Relaxed structures from a DFT study of gaseous Sb(OMe)3; name: trimethoxoantimony

They can include metastable forms and fragments. An ion may have rearranged or come apart. Learned potentials proposed many of the starting structures.

The neutral form of Sb(OMe)3 (3 C, 9 H, 3 O and 1 Sb atoms, singlet), relaxed in ωB97X-D3(BJ):
16
pbc="F F F"
Sb 0.944 -0.149 1.502
C -1.168 1.478 0.217
O -0.162 1.423 1.214
H -2.129 1.097 0.605
H -0.898 0.894 -0.68
H -1.308 2.53 -0.084
C 2.125 0.538 -1.065
O 1.364 -0.445 -0.384
H 2.35 0.165 -2.077
H 1.573 1.491 -1.16
H 3.087 0.748 -0.56
C -1.183 -1.962 0.446
O -0.378 -1.555 1.543
H -1.373 -3.043 0.54
H -2.154 -1.436 0.461
H -0.69 -1.775 -0.52

The cation of Sb(OMe)3 (3 C, 9 H, 3 O and 1 Sb atoms, charge +1, doublet), relaxed in ωB97X-D3(BJ):
16
pbc="F F F"
Sb 0.998 0.453 1.41
C -1.761 1.364 0.674
O -0.757 1.086 1.666
H -2.449 0.507 0.603
H -1.314 1.57 -0.309
H -2.322 2.243 1.019
C 2.212 0.599 -1.283
O 1.01 0.577 -0.488
H 2.215 -0.278 -1.946
H 2.208 1.515 -1.89
H 3.124 0.584 -0.662
C -0.647 -2.02 0.174
O 0.071 -1.608 1.267
H -0.309 -3.056 -0.063
H -1.693 -2.191 0.521
H -0.585 -1.344 -0.692

The anion of Sb(OMe)3 (3 C, 9 H, 3 O and 1 Sb atoms, charge -1, doublet), relaxed in ωB97X-D3(BJ):
16
pbc="F F F"
Sb 0.769 0.914 -1.025
C 2.359 0.757 1.644
O 2.215 1.407 0.424
H 3.331 1.026 2.114
H 2.342 -0.352 1.548
H 1.555 1.016 2.365
C -1.71 0.57 0.544
O -0.33 0.346 0.561
H -1.964 1.599 0.881
H -2.206 -0.137 1.24
H -2.152 0.427 -0.46
C -0.845 -1.536 -1.959
O -0.642 -0.186 -2.202
H -1.26 -2.046 -2.858
H -1.557 -1.73 -1.124
H 0.094 -2.076 -1.692
